NiRu2Si2 (Pmma)

NiRu2Si2 was derived from NiCo2Ge2 (Pmma; itself a constructed crystal) by replacing Ge by Si, then replacing Co by Ru.

Structure relaxed by r2SCAN in the program VASP. Relaxed separately: PBEsol (VASP) and the machine-learned potential MACE-MPA-0.

Computing times, on virtual CPUs of a shared Intel Xeon server
Method | k-points | One run
r2SCAN (VASP) | 6×8×5 | not given
r2SCAN (GPAW) | 6×8×5 | 4.2 min on 8 CPUs
PBEsol (VASP) | 6×8×5 | not given
MACE-MPA-0 | n/a | under 1 s on 1 CPU
One run is the wall time to compute the 10-atom cell from scratch, at fixed geometry with those k-points, plus any analysis of its bands, orbitals and charges, which differs between methods.

A machine-learned potential finds that this structure, once disturbed, distorts and gains at least 69 meV per atom. The properties listed below are for a state with no moment on Ni. The density of states is a broadened average over interpolated bands, and can be 20% or more from the value at the Fermi level itself.

The crystal is orthorhombic (Pmma). Its primitive cell in fractional coordinates:
a, b, c = 5.108, 3.854, 6.913 Å; α, β, γ = 90°, 90°, 90°
Ru 0.5 0 0
Ru 0 0 0
Ru 0.75 0 0.3528
Ru 0.25 0 0.6472
Ni 0.5 0.5 0.5
Ni 0 0.5 0.5
Si 0.75 0 0.6961
Si 0.25 0 0.3039
Si 0.75 0.5 0.1398
Si 0.25 0.5 0.8602

Method | Formation energy (eV/atom) | Volume per atom (Å³) | Bulk modulus (GPa) | Density of states within 0.4 eV of E_F (states/eV per atom)
r2SCAN | −0.302 | 13.61 | n/a | 0.76
PBEsol | −0.348 | 13.46 | n/a | 0.83
MACE-MPA-0 | −0.309 | 13.68 | 237 | n/a

It has no band gap in r2SCAN, and the states at the Fermi level are mainly Ru d and Ni d.

At 0 K, MACE-MPA-0 finds it unstable, with imaginary vibration at the zone centre (down to 91i cm⁻¹).